Relaxed structures: amorphous Al0.9La0.1O0.91N0.39 on GaN

The learned potential PET-MAD made the insulator by melting and quenching. DFT then relaxed each cell, the stacks only partly.

A cell of the glass alone (Al48La5N21O48), relaxed in r2SCAN:
122
Lattice="11.0909 -0.1789 -0.0861 -0.1789 12.0415 -0.2781 -0.0861 -0.2781 11.1379" pbc="T T T"
O 10.227 11.395 -0.064
Al 10.638 6.802 0.003
O 10.619 8.638 0.067
N 4.252 11.425 0.229
Al 7.386 7.361 0.275
Al 2.684 10.351 0.831
Al 2.081 7.084 0.855
O 5.722 4.235 0.957
N 5.772 7.633 1.028
La 6.049 10.099 1.022
Al 3.524 1.013 1.147
N 9.005 6.944 1.114
Al 3.941 4.052 1.168
O 3.415 5.927 1.216
O 0.374 1.852 1.353
Al 9.859 2.723 1.431
N 2.624 8.674 1.54
Al 9.486 8.73 1.482
Al 9.469 11.639 1.505
O 8.189 3.856 1.576
O 0.536 6.604 1.586
O 8.51 10.194 1.78
N 2.379 11.863 1.97
O 8.958 1.232 2.097
N 3.499 2.58 2.187
Al 9.055 5.412 2.209
Al 4.729 6.8 2.222
Al 6.564 4.242 2.544
O 10.364 4.002 2.557
O 10.806 11.453 2.637
Al 1.132 0.871 2.686
O 10.569 8.699 2.932
O 5.003 5.233 3.111
O 7.581 5.582 3.205
Al 0.161 7.211 3.214
O 4.806 10.424 3.243
Al 2.647 8.546 3.362
Al 3.426 11.504 3.506
O 6.686 2.756 3.567
Al 8.251 1.805 3.652
O 4.298 7.798 3.665
Al 0.294 10.273 3.733
O 9.971 6.056 3.767
Al 3.243 2.34 4.049
O 1.541 7.47 4.157
N 2.145 10.194 4.233
Al 10.141 4.261 4.332
N 1.492 1.467 4.409
O 7.339 0.498 4.452
Al 5.09 9.193 4.467
N 4.304 0.963 4.813
N 9.474 2.451 4.814
Al 4.662 5.227 4.815
Al 6.037 1.66 4.91
Al 7.993 6.007 4.858
O 6.738 9.197 4.931
O 3.748 3.706 5.15
O 10.799 10.633 5.243
Al 0.139 2.356 5.286
O 0.527 4.123 5.443
O 6.331 5.469 5.454
O 9.002 4.795 5.613
La 8.079 11.101 5.636
Al 1.187 0.079 5.811
O 8.385 7.463 5.758
O 3.672 6.005 6.039
Al 2.569 9.908 6.052
N 4.259 9.143 6.171
O 6.617 2.603 6.361
Al 6.993 8.264 6.471
O 2.448 11.664 6.463
Al 4.053 0.73 6.734
O 0.256 1.255 6.695
Al 8.468 3.457 6.665
La 10.407 8.276 6.9
Al 3.433 4.171 6.962
Al 4.125 7.408 6.983
Al 0.287 4.659 7.106
Al 6.31 5.393 7.238
N 5.708 -0.036 7.282
O 1.557 9.191 7.298
O 5.892 7.153 7.35
Al 5.257 10.257 7.429
O 0.214 6.379 7.617
N 7.056 9.679 7.623
O 8.638 0.68 7.662
N 3.637 2.287 7.71
Al 5.491 2.809 7.827
N 10.184 3.268 7.819
Al 10.236 1.439 7.88
O 1.947 4.653 7.876
N 7.742 4.542 7.976
N 4.932 4.562 8.022
O 8.772 7.445 8.462
Al 7.025 0.437 8.555
Al 1.687 6.3 8.645
N 3.192 7.35 8.598
O 3.888 10.277 8.619
Al 2.543 9.067 8.796
N 9.818 9.89 8.757
Al 8.501 5.824 8.955
Al 8.148 9.038 9.003
O 6.321 1.954 9.115
O 10.743 0.69 9.392
Al 2.844 2.578 9.464
Al 9.309 11.513 9.492
Al 10.559 3.607 9.627
Al 3.147 11.363 9.841
O 7.79 -0.246 10.009
O 1.072 3.062 9.954
O 9.92 5.267 9.969
La 4.658 5.877 10.072
O 7.125 5.863 10.154
N 1.767 10.03 10.205
Al -0.084 9.913 10.291
O 1.222 6.55 10.365
N 2.607 0.991 10.505
La 7.322 3.42 10.495
O 3.616 3.755 10.52
O 7.501 8.675 10.601
Al 0.799 1.463 10.751
O 9.641 2.71 10.825

A cell of the glass alone (Al48La5N21O48), relaxed in r2SCAN:
122
Lattice="11.6617 -0.0654 0.0567 -0.0654 11.553 -0.0137 0.0567 -0.0137 11.6456" pbc="T T T"
O 7.233 1.913 0.112
N 9.995 2.796 0.119
N 3.414 9.865 0.165
O 0.345 10.549 0.288
O 1.092 7.931 0.432
La 7.275 9.599 0.408
O 4.548 1.331 0.729
O 10.372 5.989 0.742
O 9.226 11.292 0.683
Al 1.733 9.559 0.768
Al 9.223 4.418 0.872
Al 0.452 6.396 0.983
La 3.442 3.382 1.236
O 4.887 5.328 1.222
Al 6.137 1.646 1.502
Al 10.726 10.934 1.467
Al 11.134 2.652 1.579
O 7.832 5.274 1.623
O 1.109 3.343 1.663
O 6.712 0.059 1.998
O 11.324 0.966 2.125
Al 6.199 4.788 2.29
O 7.225 8.235 2.405
N 10.078 3.883 2.619
O 0.634 5.845 2.597
O 1.787 9.498 2.615
N 5.887 3.037 2.706
Al 7.971 6.675 2.788
O 4.978 9.521 2.79
N 10.431 10.012 3.114
Al 10.612 5.583 3.238
Al 1.061 4.108 3.318
Al 5.697 7.821 3.344
Al 3.354 9.101 3.334
Al 5.655 11.044 3.269
O 6.395 6.117 3.473
N 9.523 6.908 3.649
O 3.912 7.449 3.613
O 2.765 4.12 3.69
Al 0.528 9.899 3.802
Al 11.435 0.905 3.909
O 0.278 2.62 4.168
Al 9.007 10.87 4.176
N 4.819 0.68 4.33
Al 10.225 3.132 4.318
Al 10.029 8.484 4.313
N 9.646 1.05 4.419
Al 5.64 2.423 4.467
O 0.895 11.443 4.497
O 6.968 10.684 4.586
O 11.413 4.856 4.688
O 0.031 8.74 5.053
O 3.276 9.442 5.059
Al 3.508 4.522 5.198
O 5.876 8.222 5.176
Al 4.097 7.781 5.436
N 8.983 9.472 5.465
Al 6.015 0.214 5.688
O 4.455 5.985 5.701
O 9.318 3.292 5.815
N 4.879 3.443 5.835
Al 7.158 9.227 5.775
Al 8.666 1.612 5.87
N 6.898 1.784 5.867
La 2.89 0.2 5.99
Al 0.325 5.605 6.088
O 2.039 5.064 6.264
Al 5.649 4.947 6.699
Al 0.26 8.859 6.848
O 0.45 7.095 7.094
O 3.257 7.666 7.056
O 9.165 0.445 7.199
Al 9.014 10.153 7.243
N 5.105 0.145 7.257
Al 9.059 4.29 7.266
O 10.689 5.097 7.309
O 1.663 9.915 7.312
Al 5.652 2.06 7.351
Al 2.976 5.995 7.488
N 7.351 5.064 7.571
N 7.201 9.602 7.615
O 1.919 1.216 7.957
N 10.576 9.505 8.036
O 4.439 5.27 8.081
Al 2.837 8.909 8.201
O 4.306 2.637 8.338
Al 5.675 10.504 8.502
Al 0.015 5.898 8.557
Al 9.375 1.354 8.68
N 9.113 3.178 8.743
O 6.632 2.381 8.941
O 1.854 5.915 8.939
O 4.442 9.184 8.928
La 6.894 7.311 9.012
Al 2.972 1.931 9.18
Al 4.561 4.065 9.41
Al 7.464 4.086 9.372
Al 10.18 8.485 9.424
La 0.798 11.252 9.394
O 10.968 1.409 9.472
O 1.771 8.594 9.541
O 0.069 4.33 9.56
O 10.958 6.918 9.764
O 8.485 0.605 9.98
Al 10.49 3.115 9.973
Al 1.693 4.523 10.149
Al 6.777 1.135 10.177
N 5.973 4.882 10.23
O 2.893 0.569 10.273
N 3.042 3.435 10.346
N 5.747 11.168 10.279
N 8.789 8.14 10.48
Al 1.962 7.19 10.585
O 8.762 5.007 10.671
O 3.687 6.994 10.758
Al 4.383 8.686 10.756
Al 9.575 6.53 10.92
N 6.015 7.874 11.084
Al 5.25 6.162 11.348
Al 4.138 11.478 11.256
O 1.511 5.612 11.459
Al 8.975 1.254 11.606

A cell of the glass alone (Al48La5N21O48), relaxed in r2SCAN:
122
Lattice="10.9532 0.0247 -0.1639 0.0247 11.5375 -0.1558 -0.1639 -0.1558 11.6935" pbc="T T T"
O 10.851 0.133 -0.039
O 5.893 5.451 -0.01
O 5.633 10.445 0.034
O 8.384 9.18 0.059
O 7.697 0.513 0.238
La 10.496 4.969 0.333
O 9.358 2.623 0.361
O 3.419 8.704 0.388
Al 2.841 7.06 0.706
Al 4.966 9.217 1.034
Al 10.434 1.366 1.116
O 6.145 7.847 1.149
O 1.174 7.3 1.174
N 3.193 3.64 1.347
O 9.106 6.824 1.298
Al 7.902 8.095 1.37
Al 2.553 1.918 1.476
Al 5.703 6.118 1.623
Al 7.679 0.41 1.989
O 4.021 6.652 2.014
O 10.829 9.565 1.978
N 0.852 2.019 2.194
O 9.404 0.587 2.387
O 7.843 10.214 2.392
O 3.455 0.951 2.732
Al 0.827 8.173 2.672
O 5.18 9.988 2.666
O 10.09 4.928 2.789
Al 9.613 10.436 2.832
O 6.689 5.327 2.858
N 6.551 1.306 3.006
Al 5.017 0.256 3.135
Al 2.967 4.109 3.103
Al 9.196 6.63 3.095
O 1.827 5.516 3.188
La 8.292 3.433 3.279
N 7.669 7.772 3.346
O 2.411 8.385 3.494
Al 6.69 9.313 3.476
Al 3.139 6.661 3.581
N 10.773 7.32 3.785
Al 0.693 2.004 4.005
O 4.13 5.114 4.062
Al 0.365 5.532 4.121
Al 7.009 6.315 4.369
Al 3.073 1.293 4.512
N 2.305 3.031 4.524
O 10.061 2.348 4.575
N 9.684 10.095 4.622
O 8.676 5.688 4.777
Al 6.436 1.58 4.857
N 4.771 0.751 5.003
N 1.463 0.595 5.108
O 6.899 3.253 5.137
Al 10.449 8.417 5.195
N 6.46 9.793 5.206
Al 2.605 8.702 5.286
O 3.08 6.981 5.383
Al 0.246 10.879 5.532
O 7.878 0.742 5.636
Al 8.13 10.511 5.557
Al 4.279 5.706 5.701
O 0.503 4.991 5.8
N 5.869 6.613 5.795
Al 5.13 10.969 6.049
Al 9.417 1.69 6.126
Al 1.9 3.88 6.126
Al 5.535 8.422 6.121
N 1.054 9.292 6.067
N 3.984 9.498 6.228
Al 9.543 5.704 6.519
N 9.974 7.633 6.786
N 10.579 0.466 6.913
Al 7.286 3.597 6.881
O 3.41 4.688 6.929
Al 1.396 1.027 7.016
O 8.867 2.985 7.051
O 7.809 5.299 7.221
O 8.179 10.053 7.236
O 1.5 2.767 7.49
O 5.779 3.028 7.591
O 5.786 0.018 7.754
O 2.652 0.113 7.819
O 5.946 8.164 7.807
Al 0.519 8.762 7.809
Al 2.998 9.905 7.764
Al 6.646 6.479 7.86
Al 8.965 8.659 8.017
O 10.279 5.264 8.093
Al 4.531 3.994 8.294
Al 7.416 11.262 8.289
N 2.143 8.321 8.6
Al 10.169 0.081 8.719
O 8.111 7.293 8.832
N 10.323 9.688 8.79
N 5.611 5.36 9.046
La 1.424 5.952 8.957
Al 5.518 9.077 9.206
O 4.071 10.099 9.227
N 8.569 0.772 9.298
Al 1.605 2.608 9.333
Al 9.203 5.948 9.31
O 0.727 1.048 9.54
O 6.896 10.079 9.537
N 3.436 3.126 9.582
La 4.649 1.065 9.802
O 4.733 7.906 10.198
O 10.566 6.588 10.293
Al 3.035 8.933 10.254
Al 6.685 4.401 10.404
O 8.383 4.868 10.423
Al 4.713 6.186 10.429
O 6.594 2.643 10.561
O 1.082 3.797 10.559
O 1.713 10.001 10.702
Al 8.11 1.694 10.798
N 2.979 5.843 10.941
Al 1.261 0.112 10.986
La 10.606 8.937 11.18
Al 7.137 10.279 11.239
Al 2.82 3.998 11.289
O 2.628 1.043 11.546

A cell of the glass alone (Al48La5N21O48), relaxed in r2SCAN:
122
Lattice="11.3761 -0.1883 0.0666 -0.1883 11.7251 -0.1785 0.0666 -0.1785 11.0753" pbc="T T T"
O 9.455 4.431 0.039
Al 2.147 6.657 -0.005
O 2.484 10.85 0.099
Al 4.317 10.884 0.119
O 7.264 11.525 0.375
O 1.174 8.166 0.64
Al 8.566 10.203 0.659
O 7.079 5.744 1.003
O 3.412 5.992 1.018
Al 3.623 4.173 1.104
Al 10.867 7.627 1.123
O 10.649 2.158 1.158
Al 5.2 6.255 1.166
Al 5.731 9.224 1.423
Al 10.713 0.418 1.492
O 9.841 8.996 1.55
N 7.529 2.763 1.578
O 7.455 9.256 1.687
N 4.678 10.631 1.897
Al 7.592 0.939 1.976
O 5.132 4.607 2.014
O 0.327 11.33 2.034
Al 6.858 4.362 2.117
O 2.769 3.155 2.184
O 5.335 7.688 2.174
N 9.164 -0.027 2.369
O 10.795 6.591 2.548
La 10.09 3.855 2.694
La 2.722 0.004 2.772
Al 8.676 8.675 2.943
O 6.631 0.715 3.509
Al 5.348 11.04 3.509
O 7.714 4.665 3.612
Al -0.144 10.428 3.581
O 7.62 7.51 3.705
O 1.505 9.839 3.8
O 0.534 3.213 3.924
Al 2.353 3.314 3.857
Al 5.758 7.813 3.939
Al 9.293 0.518 4.13
Al 10.869 7.212 4.218
O 6.211 9.609 4.217
O 3.721 7.799 4.378
N 10.006 8.942 4.365
O 3.887 11.201 4.431
N 2.465 1.669 4.643
N 9.129 2.33 4.55
Al 7.781 6.045 4.734
N 10.999 0.021 4.759
Al 0.678 1.689 4.922
O 3.263 4.484 4.937
Al 2.244 8.674 4.871
La 6.789 2.726 4.967
Al 3.968 6.193 5.078
N 5.811 6.333 5.077
O 9.618 6.328 5.057
O 0.964 7.43 5.12
O 8.325 11.431 5.39
Al 7.028 10.257 5.649
Al 3.577 0.739 5.689
Al 10.012 2.937 5.997
O 5.011 1.594 6.144
O 10.979 4.429 6.175
Al 9.605 8.908 6.297
Al 10.299 0.07 6.462
O 8.013 5.307 6.455
O 5.587 10.871 6.465
O 2.334 9.151 6.596
O 7.823 9.088 6.741
N 11.334 1.683 6.791
Al 3.258 4.368 6.83
Al 9.778 5.677 6.782
O 3.307 6.18 6.763
O 2.473 0.285 7.061
O 7.357 1.96 7.122
Al 6.036 0.842 7.434
La 6.162 6.269 7.427
O 10.02 7.548 7.489
N 9.945 10.455 7.48
O 4.848 4.263 7.615
O 9.469 3.341 7.653
La 1.422 7.164 7.652
Al 1.608 1.719 7.779
N 1.933 3.594 7.815
Al 2.368 10.437 7.763
Al 11.342 3.643 7.868
Al 5.354 10.085 8.07
O 5.389 8.35 8.222
Al 8.219 10.131 8.301
Al 8.076 2.79 8.475
O 10.842 5.342 8.454
N 6.762 11.181 8.586
O 3.832 10.591 8.733
O 5.295 1.782 8.789
N 1.05 10.027 9.101
Al 5.252 3.558 9.168
O 7.965 6.674 9.188
Al 10.612 10.298 9.228
Al 9.398 7.606 9.327
O 11.374 2.821 9.514
N 2.199 1.388 9.59
N 7.012 3.98 9.596
N 2.854 7.649 9.734
Al 4.642 7.868 9.742
Al 1.94 3.493 9.787
N 9.063 9.387 9.843
N 8.524 1.71 9.943
Al 3.995 1.546 9.991
Al 7.009 0.51 10.225
Al 1.486 -0.09 10.342
Al 10.856 5.046 10.253
Al 7.168 5.677 10.334
N 3.866 3.378 10.429
O 5.502 6.439 10.398
Al 10.372 1.712 10.456
Al 1.937 9.061 10.454
N 1.248 5.043 10.595
O 10.401 6.833 10.596
N 11.024 -0.062 10.682
O 5.205 9.16 10.806
O 5.154 0.565 10.929
Al 8.119 3.172 11.004

A cell of the glass alone (Al48La5N21O48), relaxed in r2SCAN:
122
Lattice="11.5537 0.0193 0.1463 0.0193 11.56 0.0386 0.1463 0.0386 11.3707" pbc="T T T"
Al 5.128 5.583 0.317
O 1.773 4.23 0.488
N 6.142 7.189 0.548
O 5.625 1.861 0.7
O 10.1 4.131 0.847
O 1.245 10.03 0.849
La 7.978 5.302 0.934
O 9.975 7.539 0.872
O 3.708 8.448 0.99
O 9.915 10.268 1.09
Al 0.226 7.488 1.201
Al 7.267 1.462 1.295
O 0.819 0.748 1.662
Al 2.757 9.743 1.691
N 3.891 11.227 1.778
Al 5.194 8.002 1.856
O 7.897 2.894 2.027
N 5.269 4.795 2.016
N 3.304 2.515 2.093
Al 2.182 3.865 2.139
Al 11.427 10.624 2.132
Al 2.544 0.944 2.167
Al 5.002 2.992 2.177
Al 10.959 4.605 2.21
O 0.366 6.015 2.184
Al 9.531 8.723 2.245
O 6.935 0.17 2.464
O 0.487 3.342 2.784
N 11.307 8.784 2.814
O 5.886 9.264 2.99
Al 5.287 11.001 3.021
Al 0.171 1.572 3.221
O 8.334 7.401 3.181
N 10.41 0.204 3.276
O 4.449 7.186 3.334
O 2.651 4.942 3.433
O 2.518 9.321 3.353
O 8.55 9.746 3.392
Al 8.526 11.467 3.378
O 9.732 4.847 3.466
Al 4.369 5.409 3.485
O 5.823 2.489 3.699
O 1.773 1.017 3.889
Al 7.296 8.703 4.004
Al 3.235 8.067 4.227
La 8.022 3.27 4.28
Al 9.176 6.311 4.316
Al 0.258 8.186 4.313
La 0.673 4.983 4.734
N 4.641 11.539 4.728
O 1.804 7.125 4.837
Al 10.147 0.437 5.044
N 8.334 0.719 4.958
O 10.664 6.943 5.008
Al 2.949 0.933 5.12
Al 5.388 1.624 5.133
O 10.965 2.114 5.11
O 4.787 5.163 5.182
O 7.906 5.592 5.246
O 3.844 2.352 5.722
O 6.977 8.712 5.742
O 0.753 9.095 5.795
O 3.538 8.644 5.935
Al 4.094 10.393 6.178
Al 3.909 4.085 6.269
O 2.505 11.269 6.345
O 6.553 2.149 6.395
O 2.163 4.434 6.398
Al 1.925 7.919 6.475
Al 8.001 1.022 6.693
N 10.875 11.436 6.674
Al 0.95 10.559 6.752
Al 10.953 1.74 6.919
La 6.427 6.294 6.896
Al 6.715 9.584 7.316
N 9.254 2.121 7.51
O 0.816 2.192 7.558
N 5.172 10.628 7.57
O 10.98 4.781 7.689
Al 6.487 3.275 7.843
Al 1.265 3.821 7.804
N 4.993 4.364 7.758
O 7.788 4.501 7.787
O 7.656 11.146 7.751
O 1.298 7.108 7.889
Al 9.38 3.858 8.117
Al 10.52 10.698 8.342
N 0.648 10.034 8.503
Al 11.383 6.266 8.714
N 6.311 8.351 8.674
Al 6.119 0.209 8.779
Al 4.779 9.588 9.139
N 6.802 1.969 9.163
N 2.205 4.279 9.223
O 10.668 7.778 9.21
Al 3.983 4.664 9.275
Al 1.364 8.487 9.291
N 3.164 8.867 9.416
Al 8.788 1.598 9.547
N 9.93 0.089 9.66
O 9.518 3.272 9.816
O 11.52 5.318 10.194
O 4.242 3.219 10.312
O 8.346 6.629 10.276
Al 7.048 7.914 10.328
N 5.422 10.972 10.273
La 0.927 0.118 10.422
O 0.628 2.424 10.519
Al 5.912 2.871 10.54
Al 2.432 2.915 10.637
Al 1.808 5.551 10.606
N 3.854 5.998 10.58
Al 9.595 7.801 10.559
Al 10.98 3.706 10.729
O 8.423 9.19 10.667
Al 3.283 7.731 10.832
O 2.951 1.149 10.896
O 6.487 4.481 10.878
N 1.409 7.399 10.985
Al 9.072 10.817 11.077
O 8.271 0.857 11.319
Al 4.491 0.392 11.424

A cell of the glass alone (Al48La5N21O48), relaxed in r2SCAN:
122
Lattice="11.2224 -0.0359 -0.1054 -0.0359 11.5887 0.0107 -0.1054 0.0107 11.7767" pbc="T T T"
Al 7.649 5.709 0.145
O 6.342 4.457 0.231
La 2.664 10.653 0.172
N 8.703 0.351 0.515
O 0.536 0.966 0.591
O 1.931 3.119 0.666
N 1.146 8.282 0.672
Al 7.835 10.268 0.721
Al 10.399 11.476 0.731
N 9.193 5.129 0.796
O 0.563 5.515 0.982
O 8.937 8.855 0.989
Al 5.465 8.294 1.226
N 6.665 6.855 1.286
Al 10.706 8.941 1.305
O 4.475 2.87 1.462
O 4.556 11.492 1.623
Al 5.647 5.315 1.673
N 3.872 5.68 1.669
Al 0.813 2.255 1.822
La 8.053 2.61 1.824
Al 3.022 4.051 1.807
O 10.43 2.908 1.872
Al 0.993 6.977 1.906
Al 10.503 4.649 1.964
N 6.707 9.54 2.002
Al 7.821 8.002 2.149
O 10.771 10.491 2.197
Al 4.715 1.443 2.43
O 10.662 7.552 2.392
O 4.15 8.427 2.413
O 2.268 10.269 2.491
O 6.641 4.471 2.872
Al 5.673 10.742 2.868
O 1.137 1.13 3.203
N 1.926 3.642 3.225
Al 3.715 6.873 3.214
O 6.249 0.922 3.305
O 1.92 6.471 3.268
Al 0.937 10.977 3.359
O 8.214 7.06 3.608
N 10.645 5.146 3.751
Al 3.263 9.66 3.823
Al 10.013 6.932 3.907
O 3.895 1.565 3.989
Al 6.954 5.753 4.039
O 8.602 2.67 4.129
Al 2.237 2.134 4.192
O 5.245 6.409 4.237
Al 1.342 5.086 4.271
N 4.758 10.537 4.485
O 2.984 8.126 4.717
Al 9.588 4.054 4.772
Al 5.294 0.814 4.981
N 1.492 10.425 5.025
N 10.773 7.907 5.148
N 7.951 4.847 5.345
Al 1.264 8.6 5.441
Al 7.443 2.945 5.45
O 5.742 2.493 5.753
N 1.837 1.998 5.962
N 2.103 5.247 5.96
Al 5.251 9.926 6.183
O 10.316 3.499 6.256
O 6.392 8.596 6.298
Al 1.477 0.088 6.36
La 4.494 6.915 6.442
O 6.086 11.514 6.457
O 8.014 1.902 6.82
Al 0.192 2.301 6.833
Al 2.359 3.629 6.797
Al 8.08 5.825 6.865
Al 10.595 7.535 6.881
O 11.152 0.576 7.057
N 1.299 8.067 7.242
O 3.998 9.16 7.281
O 6.416 5.933 7.382
Al 1.491 6.209 7.43
Al 7.568 0.257 7.462
Al 5.194 2.682 7.487
O 3.974 3.98 7.546
O 10.985 5.859 7.536
N 8.87 7.386 7.648
Al 7.57 8.768 7.62
O 8.305 10.34 7.694
O 4.308 1.325 7.936
O 2.169 11.022 7.863
O 1.023 3.423 8.055
O 8.557 4.601 8.136
Al 2.389 9.246 8.165
Al 10.558 4.207 8.254
Al 8.214 2.69 8.42
O 6.444 3.348 8.628
O 9.949 2.541 8.822
Al 3.309 0.384 8.941
Al 6.691 5.098 8.92
O 2.495 5.895 8.877
O 6.394 8.673 9.042
O 7.736 1.032 9.161
Al 3.77 4.712 9.157
Al 9.251 6.489 9.286
La 11.086 0.497 9.404
O 5.065 5.882 9.534
O 10.353 5.038 9.851
N 1.922 8.974 9.945
O 4.216 10.881 9.938
N 7.577 6.232 10.147
Al 6.044 7.294 10.117
N 2.057 0.977 10.166
Al 5.485 9.767 10.167
N 3.788 3.565 10.51
O 10.304 7.389 10.502
Al 0.331 8.709 10.78
Al 7.382 0.679 10.865
Al 2.386 2.551 10.901
O 6.803 10.577 10.994
La 2.857 7.032 11.065
N 4.903 8.332 11.212
O 10.749 10.189 11.265
Al 10.395 5.739 11.424
O 6.375 1.881 11.588
Al 5.174 3.13 11.581
